Relaxed structures from a DFT study of NH3 adsorbed on Rh(111) precovered with 1.9 acac per nm²

They can include metastable forms and reference structures, such as a clean host or a free molecule. Learned potentials proposed many of the starting structures, and made any amorphous part.

A slab (C15H24NO6Rh100), relaxed in rev-vdW-DF2 with the first 50 atoms held:
146
Lattice="13.4753 0 0 -6.7377 11.67 0 0 0 25" pbc="T T F"
Rh 0 1.556 6
Rh 2.695 1.556 6
Rh 5.39 1.556 6
Rh 8.085 1.556 6
Rh 10.78 1.556 6
Rh -1.347 3.89 6
Rh 1.348 3.89 6
Rh 4.043 3.89 6
Rh 6.738 3.89 6
Rh 9.433 3.89 6
Rh -2.695 6.224 6
Rh 0 6.224 6
Rh 2.695 6.224 6
Rh 5.39 6.224 6
Rh 8.085 6.224 6
Rh -4.043 8.558 6
Rh -1.347 8.558 6
Rh 1.348 8.558 6
Rh 4.043 8.558 6
Rh 6.738 8.558 6
Rh -5.39 10.892 6
Rh -2.695 10.892 6
Rh 0 10.892 6
Rh 2.695 10.892 6
Rh 5.39 10.892 6
Rh 1.348 0.778 8.2
Rh 4.043 0.778 8.2
Rh 6.738 0.778 8.2
Rh 9.433 0.778 8.2
Rh 12.128 0.778 8.2
Rh 0 3.112 8.2
Rh 2.695 3.112 8.2
Rh 5.39 3.112 8.2
Rh 8.085 3.112 8.2
Rh 10.78 3.112 8.2
Rh -1.347 5.446 8.2
Rh 1.348 5.446 8.2
Rh 4.043 5.446 8.2
Rh 6.738 5.446 8.2
Rh 9.433 5.446 8.2
Rh -2.695 7.78 8.2
Rh 0 7.78 8.2
Rh 2.695 7.78 8.2
Rh 5.39 7.78 8.2
Rh 8.085 7.78 8.2
Rh -4.043 10.114 8.2
Rh -1.347 10.114 8.2
Rh 1.348 10.114 8.2
Rh 4.043 10.114 8.2
Rh 6.738 10.114 8.2
Rh -1.344 6.995 10.337
Rh 6.733 7.008 10.347
Rh -2.695 9.346 10.341
Rh 2.676 0.001 10.377
Rh 5.395 0.008 10.369
Rh 13.467 0.004 10.376
Rh -1.344 2.338 10.358
Rh 1.351 2.345 10.375
Rh 4.069 2.32 10.384
Rh 6.742 2.333 10.361
Rh 9.439 2.324 10.355
Rh 10.768 4.639 10.421
Rh -0.001 4.657 10.365
Rh 2.692 4.651 10.375
Rh 5.405 4.684 10.43
Rh 8.088 4.664 10.354
Rh -4.038 7.001 10.355
Rh 1.339 6.99 10.397
Rh 4.016 6.982 10.378
Rh 0.007 9.347 10.383
Rh 2.704 9.322 10.402
Rh 5.384 9.335 10.355
Rh -5.399 9.363 10.361
Rh 1.348 11.657 10.361
Rh 4.067 11.657 10.39
Rh 8.113 1.544 12.542
Rh -0.008 1.566 12.51
Rh 2.701 1.551 12.516
Rh 10.802 1.575 12.525
Rh 4.065 3.866 12.513
Rh -2.722 6.268 12.528
Rh -0.064 6.276 12.499
Rh 8.097 6.258 12.5
Rh 3.993 8.53 12.544
Rh -4.047 8.566 12.507
Rh -1.397 8.583 12.489
Rh 6.753 8.552 12.529
Rh -2.716 10.887 12.506
Rh 2.715 10.912 12.509
Rh 9.408 3.891 12.602
Rh 6.741 3.967 12.566
Rh 2.636 6.194 12.574
Rh 5.365 6.249 12.598
Rh 1.327 8.578 12.598
Rh -5.389 10.891 12.603
Rh 0.005 10.9 12.558
Rh 5.405 1.542 12.733
Rh 1.357 3.844 12.681
Rh -1.351 3.916 12.672
Rh 5.389 10.882 12.742
O 7.932 3.561 14.282
O 4.918 7.626 14.258
O -0.69 6.074 14.443
C 7.755 2.198 14.497
C 6.007 8.468 14.478
C -0.732 4.74 14.644
O 2.189 5.876 14.572
O -5.759 10.948 14.635
O -0.111 11.138 14.611
C 6.308 1.853 14.677
C 0.561 4.028 14.69
C 1.895 4.597 14.743
N 1.182 8.497 14.709
C 5.544 9.876 14.658
C 5.841 0.508 14.842
C 6.42 10.991 14.868
H 3.946 3.999 15.044
H 0.63 7.661 14.953
H 2.116 8.377 15.114
H 0.732 9.353 15.059
H 4.553 9.961 15.127
H 9.767 1.891 15.201
H 5.714 2.638 15.165
H 0.499 3.04 15.152
H 7.296 6.889 15.198
H -2.696 11.03 15.183
H -0.465 1.418 15.302
H 10.705 4.729 15.365
C 8.74 1.633 15.499
H 2.74 2.735 15.491
C 2.951 3.812 15.49
C 6.998 7.912 15.478
H 7.891 8.549 15.533
C 4.596 0.201 15.634
H 8.642 0.541 15.562
C -1.79 4.317 15.645
C 12.692 0.461 15.737
H 3.927 1.064 15.716
H 11.607 3.225 15.72
H 11.601 0.468 15.858
H 8.542 2.074 16.495
H 2.986 4.18 16.531
H 6.522 7.872 16.477
H -1.515 4.718 16.639
H -1.834 11.557 16.649
H 13.168 0.361 16.728

A slab (C15H24NO6Rh100), relaxed in rev-vdW-DF2 with the first 50 atoms held:
146
Lattice="13.4753 0 0 -6.7377 11.67 0 0 0 25" pbc="T T F"
Rh 0 1.556 6
Rh 2.695 1.556 6
Rh 5.39 1.556 6
Rh 8.085 1.556 6
Rh 10.78 1.556 6
Rh -1.347 3.89 6
Rh 1.348 3.89 6
Rh 4.043 3.89 6
Rh 6.738 3.89 6
Rh 9.433 3.89 6
Rh -2.695 6.224 6
Rh 0 6.224 6
Rh 2.695 6.224 6
Rh 5.39 6.224 6
Rh 8.085 6.224 6
Rh -4.043 8.558 6
Rh -1.347 8.558 6
Rh 1.348 8.558 6
Rh 4.043 8.558 6
Rh 6.738 8.558 6
Rh -5.39 10.892 6
Rh -2.695 10.892 6
Rh 0 10.892 6
Rh 2.695 10.892 6
Rh 5.39 10.892 6
Rh 1.348 0.778 8.2
Rh 4.043 0.778 8.2
Rh 6.738 0.778 8.2
Rh 9.433 0.778 8.2
Rh 12.128 0.778 8.2
Rh 0 3.112 8.2
Rh 2.695 3.112 8.2
Rh 5.39 3.112 8.2
Rh 8.085 3.112 8.2
Rh 10.78 3.112 8.2
Rh -1.347 5.446 8.2
Rh 1.348 5.446 8.2
Rh 4.043 5.446 8.2
Rh 6.738 5.446 8.2
Rh 9.433 5.446 8.2
Rh -2.695 7.78 8.2
Rh 0 7.78 8.2
Rh 2.695 7.78 8.2
Rh 5.39 7.78 8.2
Rh 8.085 7.78 8.2
Rh -4.043 10.114 8.2
Rh -1.347 10.114 8.2
Rh 1.348 10.114 8.2
Rh 4.043 10.114 8.2
Rh 6.738 10.114 8.2
Rh 2.705 0.006 10.343
Rh 4.035 6.996 10.333
Rh 6.734 6.998 10.35
Rh -5.387 9.336 10.344
Rh 0 0.009 10.375
Rh 10.79 0.013 10.368
Rh 1.34 2.343 10.391
Rh 6.764 2.327 10.384
Rh 9.434 2.339 10.368
Rh 12.121 2.33 10.392
Rh 4.053 2.35 10.379
Rh -2.691 4.687 10.384
Rh 0.017 4.665 10.372
Rh 2.696 4.666 10.366
Rh 5.383 4.671 10.389
Rh 8.083 4.688 10.386
Rh -4.035 7.003 10.351
Rh -1.35 6.996 10.368
Rh 1.349 7.038 10.39
Rh -2.674 9.325 10.361
Rh -0.005 9.328 10.379
Rh 2.718 9.332 10.379
Rh 5.409 9.319 10.409
Rh -1.318 11.664 10.387
Rh 1.36 11.667 10.36
Rh 2.704 1.521 12.501
Rh 5.393 1.548 12.524
Rh -1.362 3.905 12.504
Rh 6.717 3.866 12.523
Rh 9.414 3.909 12.508
Rh -0.011 6.205 12.502
Rh 5.367 6.221 12.519
Rh 8.026 6.189 12.541
Rh -4.041 8.591 12.531
Rh -5.382 10.901 12.507
Rh -2.715 10.904 12.513
Rh 2.739 10.882 12.538
Rh 5.404 10.864 12.518
Rh -0.01 1.534 12.626
Rh 10.775 1.552 12.576
Rh 1.339 3.878 12.601
Rh 2.64 6.211 12.557
Rh -1.385 8.539 12.585
Rh 4.034 8.496 12.597
Rh 1.332 8.588 12.587
Rh 6.772 8.557 12.592
Rh -0.059 10.872 12.561
Rh 8.091 1.548 12.723
Rh 4.019 3.884 12.727
Rh -2.725 6.222 12.715
O 7.73 7.468 14.245
O 4.503 7.145 14.268
O 0.923 10.008 14.263
C 3.44 6.27 14.501
C -4.46 7.954 14.476
C 1.983 10.873 14.497
O 10.417 1.645 14.62
O 1.763 3.8 14.643
C -3.497 6.824 14.648
O -1.467 8.135 14.597
C 8.235 0.607 14.659
N -0.104 1.63 14.743
C 3.939 4.868 14.654
C 9.108 1.731 14.823
C 3.086 3.724 14.81
C -2.081 6.987 14.814
H 12.4 1.804 15.037
H 0.527 2.403 15.027
H 7.24 0.69 15.118
H 4.944 4.792 15.091
H -0.326 5.77 15.135
H 9.538 5.937 15.121
H 0.216 0.75 15.157
H 3.159 1.598 15.206
H 9.079 3.851 15.198
H 1.934 7.668 15.246
H 3.411 9.405 15.233
H -5.131 9.864 15.221
C -4.415 9.073 15.496
C 2.983 10.374 15.52
C 3.558 2.54 15.62
H 4.654 2.47 15.643
C 8.658 2.926 15.626
C -1.302 5.967 15.608
C 2.463 6.755 15.552
H -3.405 9.499 15.553
H 3.798 11.102 15.627
H 7.563 3.016 15.656
H -1.847 5.017 15.701
H 1.725 5.971 15.756
H 3.024 6.968 16.482
H -4.698 8.672 16.487
H 2.471 10.26 16.495
H -1.108 6.378 16.615
H 3.184 2.648 16.655
H 9.042 2.823 16.657

A slab (C15H24NO6Rh100), relaxed in rev-vdW-DF2 with the first 50 atoms held:
146
Lattice="13.4753 0 0 -6.7377 11.67 0 0 0 25" pbc="T T F"
Rh 0 1.556 6
Rh 2.695 1.556 6
Rh 5.39 1.556 6
Rh 8.085 1.556 6
Rh 10.78 1.556 6
Rh -1.347 3.89 6
Rh 1.348 3.89 6
Rh 4.043 3.89 6
Rh 6.738 3.89 6
Rh 9.433 3.89 6
Rh -2.695 6.224 6
Rh 0 6.224 6
Rh 2.695 6.224 6
Rh 5.39 6.224 6
Rh 8.085 6.224 6
Rh -4.043 8.558 6
Rh -1.347 8.558 6
Rh 1.348 8.558 6
Rh 4.043 8.558 6
Rh 6.738 8.558 6
Rh -5.39 10.892 6
Rh -2.695 10.892 6
Rh 0 10.892 6
Rh 2.695 10.892 6
Rh 5.39 10.892 6
Rh 1.348 0.778 8.2
Rh 4.043 0.778 8.2
Rh 6.738 0.778 8.2
Rh 9.433 0.778 8.2
Rh 12.128 0.778 8.2
Rh 0 3.112 8.2
Rh 2.695 3.112 8.2
Rh 5.39 3.112 8.2
Rh 8.085 3.112 8.2
Rh 10.78 3.112 8.2
Rh -1.347 5.446 8.2
Rh 1.348 5.446 8.2
Rh 4.043 5.446 8.2
Rh 6.738 5.446 8.2
Rh 9.433 5.446 8.2
Rh -2.695 7.78 8.2
Rh 0 7.78 8.2
Rh 2.695 7.78 8.2
Rh 5.39 7.78 8.2
Rh 8.085 7.78 8.2
Rh -4.043 10.114 8.2
Rh -1.347 10.114 8.2
Rh 1.348 10.114 8.2
Rh 4.043 10.114 8.2
Rh 6.738 10.114 8.2
Rh -0.003 0.011 10.34
Rh 2.693 0.008 10.347
Rh 4.053 6.995 10.347
Rh -1.347 11.667 10.341
Rh 10.769 0.007 10.364
Rh 4.039 2.34 10.359
Rh 6.722 2.325 10.391
Rh 9.428 2.332 10.354
Rh 12.099 2.325 10.383
Rh 1.341 2.357 10.361
Rh 5.397 4.639 10.445
Rh 0.005 4.658 10.376
Rh 2.707 4.66 10.372
Rh 8.082 4.668 10.359
Rh 10.762 4.665 10.4
Rh -4.036 7.005 10.372
Rh -1.362 6.996 10.366
Rh 1.347 7.008 10.37
Rh 6.753 6.989 10.366
Rh -5.378 9.334 10.352
Rh -0.021 9.314 10.402
Rh 2.684 9.341 10.395
Rh 5.392 9.333 10.355
Rh -2.698 9.352 10.434
Rh 1.358 11.653 10.362
Rh 5.423 1.526 12.527
Rh 8.083 1.531 12.547
Rh -0.008 1.55 12.513
Rh 2.655 1.555 12.542
Rh -1.351 3.872 12.512
Rh 9.428 3.927 12.532
Rh 0.027 6.208 12.49
Rh 2.721 6.247 12.499
Rh 5.403 6.246 12.531
Rh 4.059 8.543 12.51
Rh -4.078 8.645 12.546
Rh 6.714 8.584 12.522
Rh -5.426 10.918 12.496
Rh 0.005 10.89 12.498
Rh 5.407 10.89 12.497
Rh 1.339 3.885 12.597
Rh 6.773 3.912 12.61
Rh 8.099 6.296 12.643
Rh -1.381 8.547 12.603
Rh 1.344 8.548 12.627
Rh -2.687 10.946 12.59
Rh 2.697 10.891 12.57
Rh 10.779 1.54 12.716
Rh 4.044 3.889 12.717
Rh -2.662 6.192 12.658
O 4.493 0.663 14.261
O 8.254 3.537 14.291
C 3.417 1.518 14.488
C 8.46 2.179 14.509
O -4.655 8.384 14.483
O 1.718 3.998 14.621
O -1.701 8.092 14.619
O 2.927 11.144 14.619
C 9.918 1.873 14.662
C 3.889 2.929 14.654
C -3.429 6.313 14.674
C -2.068 6.819 14.739
C 8.777 7.065 14.667
N 1.243 8.694 14.746
C 10.424 0.542 14.824
C 3.021 4.055 14.831
H -0.054 6.002 14.952
H 0.246 8.647 15.017
H 1.677 9.579 15.044
H 10.508 2.674 15.13
H 4.88 3.026 15.115
H 9.933 5.301 15.075
H 3.16 6.179 15.173
H 1.743 7.919 15.191
H 5.508 11.111 15.194
H -4.606 11.617 15.232
H 6.485 1.755 15.306
H -1.339 4.876 15.44
C -1.048 5.936 15.434
H 6.737 7.066 15.363
C 2.429 0.974 15.497
H 1.538 1.616 15.547
C 11.691 0.3 15.607
H 7.706 0.51 15.649
H 12.345 1.182 15.614
C 7.539 1.591 15.557
C 3.497 5.237 15.641
H 7.593 5.5 15.604
C 7.697 6.594 15.621
H 4.592 5.268 15.726
H 2.908 0.947 16.494
H 7.756 2.069 16.531
H -0.939 6.285 16.478
H 11.413 0.048 16.647
H 3.053 5.173 16.65
H 7.973 6.91 16.645

A slab (C15H24NO6Rh100), relaxed in rev-vdW-DF2 with the first 50 atoms held:
146
Lattice="13.4753 0 0 -6.7377 11.67 0 0 0 25" pbc="T T F"
Rh 0 1.556 6
Rh 2.695 1.556 6
Rh 5.39 1.556 6
Rh 8.085 1.556 6
Rh 10.78 1.556 6
Rh -1.347 3.89 6
Rh 1.348 3.89 6
Rh 4.043 3.89 6
Rh 6.738 3.89 6
Rh 9.433 3.89 6
Rh -2.695 6.224 6
Rh 0 6.224 6
Rh 2.695 6.224 6
Rh 5.39 6.224 6
Rh 8.085 6.224 6
Rh -4.043 8.558 6
Rh -1.347 8.558 6
Rh 1.348 8.558 6
Rh 4.043 8.558 6
Rh 6.738 8.558 6
Rh -5.39 10.892 6
Rh -2.695 10.892 6
Rh 0 10.892 6
Rh 2.695 10.892 6
Rh 5.39 10.892 6
Rh 1.348 0.778 8.2
Rh 4.043 0.778 8.2
Rh 6.738 0.778 8.2
Rh 9.433 0.778 8.2
Rh 12.128 0.778 8.2
Rh 0 3.112 8.2
Rh 2.695 3.112 8.2
Rh 5.39 3.112 8.2
Rh 8.085 3.112 8.2
Rh 10.78 3.112 8.2
Rh -1.347 5.446 8.2
Rh 1.348 5.446 8.2
Rh 4.043 5.446 8.2
Rh 6.738 5.446 8.2
Rh 9.433 5.446 8.2
Rh -2.695 7.78 8.2
Rh 0 7.78 8.2
Rh 2.695 7.78 8.2
Rh 5.39 7.78 8.2
Rh 8.085 7.78 8.2
Rh -4.043 10.114 8.2
Rh -1.347 10.114 8.2
Rh 1.348 10.114 8.2
Rh 4.043 10.114 8.2
Rh 6.738 10.114 8.2
Rh 0.001 0.009 10.348
Rh 2.696 0 10.341
Rh 10.777 0 10.344
Rh 4.049 2.331 10.349
Rh 5.397 4.667 10.345
Rh -1.349 6.999 10.342
Rh 4.049 7.005 10.344
Rh -2.696 9.332 10.348
Rh 8.076 0.004 10.374
Rh -1.35 2.341 10.357
Rh 6.748 2.332 10.358
Rh 9.428 2.328 10.427
Rh 1.35 2.357 10.364
Rh 2.71 4.646 10.428
Rh -2.686 4.667 10.427
Rh 0.002 4.659 10.373
Rh 8.082 4.676 10.428
Rh 1.347 7.003 10.366
Rh 6.75 7.006 10.375
Rh 9.428 6.996 10.359
Rh -0.022 9.33 10.443
Rh 2.679 9.333 10.366
Rh 8.067 9.328 10.361
Rh 5.402 9.363 10.425
Rh -1.329 11.657 10.363
Rh 0.031 1.541 12.535
Rh 2.687 1.535 12.5
Rh 5.36 1.539 12.541
Rh 10.726 1.516 12.548
Rh 9.43 3.89 12.534
Rh 6.731 3.958 12.547
Rh -2.638 6.197 12.546
Rh 0.026 6.215 12.489
Rh 2.711 6.239 12.515
Rh 5.367 6.258 12.499
Rh -4.044 8.597 12.54
Rh 4.03 8.557 12.513
Rh -5.367 10.898 12.5
Rh -2.711 10.914 12.502
Rh 2.684 10.869 12.489
Rh 1.375 3.873 12.599
Rh 4.074 3.897 12.603
Rh -1.382 8.522 12.591
Rh 1.361 8.532 12.629
Rh 6.74 8.593 12.592
Rh -0.035 10.896 12.589
Rh 5.375 10.919 12.598
Rh 8.05 1.557 12.744
Rh -1.335 3.856 12.735
Rh 8.101 6.258 12.727
O 11.687 0.616 14.255
O 5.472 3.586 14.255
O -2.347 7.469 14.273
C -0.708 1.466 14.483
C 5.672 2.227 14.487
C -3.625 7.984 14.49
O 1.004 3.922 14.624
O 6.89 8.287 14.62
O 0.196 11.198 14.642
C 7.128 1.936 14.668
C -1.176 2.875 14.66
C 8.851 6.882 14.663
C 7.665 0.622 14.846
N 1.275 8.604 14.753
C -0.292 3.987 14.857
C 7.448 7.119 14.857
H 0.915 9.553 14.986
H 7.701 2.754 15.127
H 11.31 2.965 15.13
H 9.252 5.975 15.136
H 0.637 7.895 15.125
H 3.667 1.905 15.22
H -0.421 6.1 15.246
H 2.203 8.459 15.162
H -2.902 9.884 15.217
H -6.162 11.56 15.212
H 5.611 6.062 15.277
H 2.814 11.305 15.258
C 0.275 0.912 15.493
C 4.702 1.654 15.499
C -3.636 9.113 15.498
H 4.811 0.563 15.563
H 1.165 1.552 15.557
H -4.634 9.566 15.561
C 8.902 0.419 15.682
C -0.738 5.15 15.704
C 6.627 6.169 15.69
H 9.498 1.336 15.767
H -1.827 5.184 15.831
H 7.083 5.175 15.762
H -0.21 0.87 16.487
H 4.911 2.095 16.492
H -3.361 8.714 16.494
H 8.587 0.099 16.692
H -0.252 5.064 16.692
H 6.532 6.602 16.701
